Relaxed structures: P43212 ZnP2(001) on Pnna GeAsSe(001)

2 cells of ZnP2(001) on 1 of GeAsSe(001), with [100] along [100]; the film is strained by +1.1% and +1.1% in the plane and −0.8% along its normal. The learned potential PET-MAD placed the film on the substrate, for up to three pairs of terminations. DFT then relaxed up to 6 Å on each side of the interface, with the rest of the substrate held and the rest of the film rigid, and the same atoms of each slab alone.

The interface (16 As, 16 Ge, 32 P, 16 Se and 16 Zn atoms), relaxed in r2SCAN+rVV10:
96
Lattice="5.0911 0 0 0 10.1889 0 0 0 53.76" pbc="T T F"
Se 4.739 1.583 6.961
Se 2.9 8.609 6.959
As 2.148 4.232 7.237
As 0.402 5.965 7.236
Ge 3.823 0 8.444
Ge 1.03 2.556 8.636
Ge 1.521 7.64 8.637
Ge 3.821 5.096 8.84
As 2.145 0.879 10.036
As 0.406 9.315 10.041
Se 4.718 3.491 10.315
Se 2.925 6.698 10.315
Se 2.181 3.502 12.938
Se 0.365 6.687 12.938
As 4.691 0.873 13.173
As 2.945 9.316 13.173
Ge 1.273 5.094 14.424
Ge 3.595 2.547 14.6
Ge 4.041 7.642 14.6
Ge 1.273 0 14.775
As 4.691 4.222 16.026
As 2.945 5.967 16.026
Se 2.181 1.592 16.261
Se 0.365 8.597 16.261
Se 4.726 1.592 18.86
Se 2.91 8.597 18.86
As 2.146 4.222 19.095
As 0.4 5.967 19.095
Ge 3.818 0 20.346
Ge 1.05 2.547 20.521
Ge 1.496 7.642 20.521
Ge 3.818 5.094 20.697
As 2.146 0.873 21.948
As 0.4 9.316 21.948
Se 4.726 3.502 22.183
Se 2.91 6.687 22.183
Se 2.216 3.489 24.821
Se 0.364 6.688 24.769
As 4.69 0.895 25.043
As 2.962 9.321 24.979
Ge 1.258 5.093 26.264
Ge 4.019 7.638 26.416
Ge 3.604 2.549 26.51
Ge 1.293 10.16 26.582
As 4.691 4.271 27.912
As 2.921 5.989 27.869
Se 2.156 1.536 28.128
Se 0.355 8.586 28.07
P 2.753 3.599 30.509
P 2.787 8.691 30.471
Zn 1.079 5.231 30.747
Zn 1.111 0.126 30.771
P 1.813 2.097 31.849
P 4.191 4.585 31.795
P 1.812 7.201 31.81
P 4.201 9.679 31.784
P 3.381 1.155 33.025
P 3.364 6.258 33.014
Zn 5.072 2.847 33.172
Zn 5.078 7.939 33.154
Zn 2.438 0.386 35.024
Zn 2.44 5.486 35.02
P 0.755 3.787 35.171
P 0.752 8.876 35.165
P 1.655 2.197 36.359
P 4.202 4.661 36.389
P 1.655 7.291 36.359
P 4.202 9.756 36.389
P 3.298 3.069 37.571
P 3.298 8.163 37.571
Zn 4.985 1.367 37.729
Zn 4.985 6.462 37.729
Zn 2.539 3.995 39.58
Zn 2.539 9.089 39.58
P 0.834 0.578 39.726
P 0.834 5.673 39.726
P 1.698 2.236 40.941
P 4.345 4.784 40.915
P 1.698 7.33 40.941
P 4.345 9.879 40.915
P 0.117 3.125 42.13
P 0.117 8.22 42.13
Zn 3.505 1.445 42.278
Zn 3.505 6.539 42.278
Zn 1.046 3.913 44.124
Zn 1.046 9.007 44.124
P 2.72 0.507 44.263
P 2.72 5.601 44.263
P 1.787 2.079 45.45
P 4.406 4.806 45.501
P 1.787 7.174 45.45
P 4.406 9.901 45.501
Zn 3.802 2.771 46.418
Zn 3.802 7.866 46.418
P 0.308 1.121 46.833
P 0.308 6.215 46.833

The strained slab of P43212 ZnP2(001) alone (32 P and 16 Zn atoms), relaxed in r2SCAN+rVV10:
48
Lattice="5.0911 0 0 0 10.1889 0 0 0 30.24" pbc="T T F"
P 2.803 3.579 6.911
P 2.803 8.673 6.911
Zn 1.148 0.084 7.343
Zn 1.147 5.178 7.343
P 1.843 2.104 8.3
P 4.202 4.566 8.254
P 1.843 7.199 8.3
P 4.203 9.66 8.255
P 3.392 1.148 9.492
P 3.392 6.243 9.492
Zn 0.002 2.836 9.632
Zn 0.002 7.931 9.633
Zn 2.458 0.372 11.493
Zn 2.458 5.467 11.493
P 0.773 3.768 11.638
P 0.773 8.862 11.638
P 1.675 2.178 12.827
P 1.675 7.272 12.827
P 4.221 4.642 12.856
P 4.221 9.736 12.856
P 3.318 3.049 14.039
P 3.318 8.144 14.039
Zn 5.004 1.348 14.196
Zn 5.004 6.442 14.196
Zn 2.559 3.975 16.048
Zn 2.559 9.07 16.048
P 0.854 0.559 16.194
P 0.854 5.653 16.194
P 1.717 2.216 17.408
P 4.365 4.765 17.383
P 1.717 7.311 17.408
P 4.365 9.859 17.383
P 0.136 3.106 18.597
P 0.136 8.2 18.597
Zn 3.525 1.425 18.745
Zn 3.525 6.52 18.745
Zn 1.065 3.893 20.591
Zn 1.065 8.988 20.591
P 2.739 0.488 20.731
P 2.739 5.582 20.731
P 1.806 2.06 21.918
P 1.806 7.155 21.918
P 4.426 4.787 21.969
P 4.426 9.881 21.969
Zn 3.822 2.752 22.886
Zn 3.822 7.846 22.886
P 0.328 1.102 23.301
P 0.328 6.196 23.301
